Relaxed structures: Fm-3m TbTe(100) on Fd-3m Lu2Ti2O7(100)

5 cells of TbTe(100) on 2 of Lu2Ti2O7(100), with [031] along [001]; the film is strained by +2.3% and +2.3% in the plane and −0.4% along its normal. The learned potential PET-MAD placed the film on the substrate, for up to three pairs of terminations. DFT then relaxed up to 6 Å on each side of the interface, with the rest of the substrate held and the rest of the film rigid, and the same atoms of each slab alone.

The strained slab of Fm-3m TbTe(100) alone (20 Tb and 20 Te atoms), relaxed in r2SCAN+rVV10:
40
Lattice="7.0265 7.0265 0 -7.0265 7.0265 0 0 0 23.04" pbc="T T F"
Te 0.742 1.584 6.639
Te 2.145 5.801 6.642
Te -2.07 7.204 6.643
Te 3.55 10.016 6.643
Te -0.665 11.422 6.638
Tb -0.665 4.391 7.23
Tb -4.883 5.802 7.229
Tb 4.958 7.204 7.23
Tb 0.739 8.614 7.23
Tb -3.473 10.017 7.23
Tb 0.74 1.593 9.745
Tb 2.151 5.809 9.748
Tb -2.07 7.218 9.749
Tb 3.554 10.025 9.749
Tb -0.667 11.431 9.744
Te -0.663 4.406 10.178
Te -4.881 5.808 10.178
Te 4.958 7.215 10.179
Te 0.742 8.62 10.178
Te -3.477 10.024 10.179
Te 0.742 1.614 12.966
Te 2.148 5.83 12.966
Te -2.068 7.235 12.966
Te 3.553 10.046 12.966
Te -0.663 11.451 12.966
Tb -0.666 4.424 13.271
Tb -4.882 5.829 13.271
Tb 4.955 7.234 13.271
Tb 0.739 8.639 13.271
Tb -3.477 10.045 13.271
Tb 0.731 1.596 15.871
Tb 2.136 5.812 15.871
Tb -2.08 7.217 15.871
Tb 3.541 10.028 15.871
Tb -0.675 11.433 15.871
Te -0.673 4.405 16.389
Te -4.889 5.81 16.389
Te 4.948 7.215 16.389
Te 0.733 8.62 16.389
Te -3.483 10.026 16.389
